Relaxed crystal structures

CsNiTiOF5 (Imma), relaxed in r2SCAN+U:
{"group": "Imma", "cell": {"a": 7.202, "b": 7.321, "c": 10.419}, "sites": [["Cs", "4e", 0, 0.25, 0.6193], ["Ni", "4a", 0, 0, 0], ["Ti", "4c", 0.25, 0.25, 0.25], ["O", "4e", 0, 0.25, 0.2938], ["F", "4e", 0, 0.25, 0.9274], ["F", "16j", 0.2063, 0.0619, 0.1231]]}

KNiMnOF5 (Imm2), relaxed in r2SCAN+U:
{"group": "Imm2", "cell": {"a": 5.494, "b": 5.553, "c": 7.584}, "sites": [["K", "2b", 0, 0.5, 0.25], ["Ni", "2a", 0, 0, 0.0075], ["Mn", "2a", 0, 0, 0.4848], ["O", "2a", 0, 0, 0.2617], ["F", "2a", 0, 0, 0.746], ["F", "8e", 0.2611, 0.2616, 1.0013]]}

KNi2MnCrF12 (Pmm2), relaxed in r2SCAN+U:
{"group": "Pmm2", "cell": {"a": 5.458, "b": 5.466, "c": 7.746}, "sites": [["K", "1b", 0, 0.5, 0.26], ["Ni", "1a", 0, 0, -0.0055], ["Ni", "1d", 0.5, 0.5, 0.5084], ["Mn", "1d", 0.5, 0.5, -0.003], ["Cr", "1a", 0, 0, 0.5046], ["F", "4i", 0.2611, 0.2662, 0.0023], ["F", "4i", 0.2435, 0.2495, 0.4966], ["F", "1a", 0, 0, 0.2488], ["F", "1a", 0, 0, 0.7488], ["F", "1d", 0.5, 0.5, 0.2338], ["F", "1d", 0.5, 0.5, 0.7668]]}

NiMnF6 (Pn-3), relaxed in r2SCAN+U:
{"group": "Pn-3", "origin": 2, "cell": {"a": 7.303}, "sites": [["Ni", "4b", 0, 0, 0], ["Mn", "4c", 0.5, 0.5, 0.5], ["F", "24h", 0.2622, 0.0551, 0.9541]]}
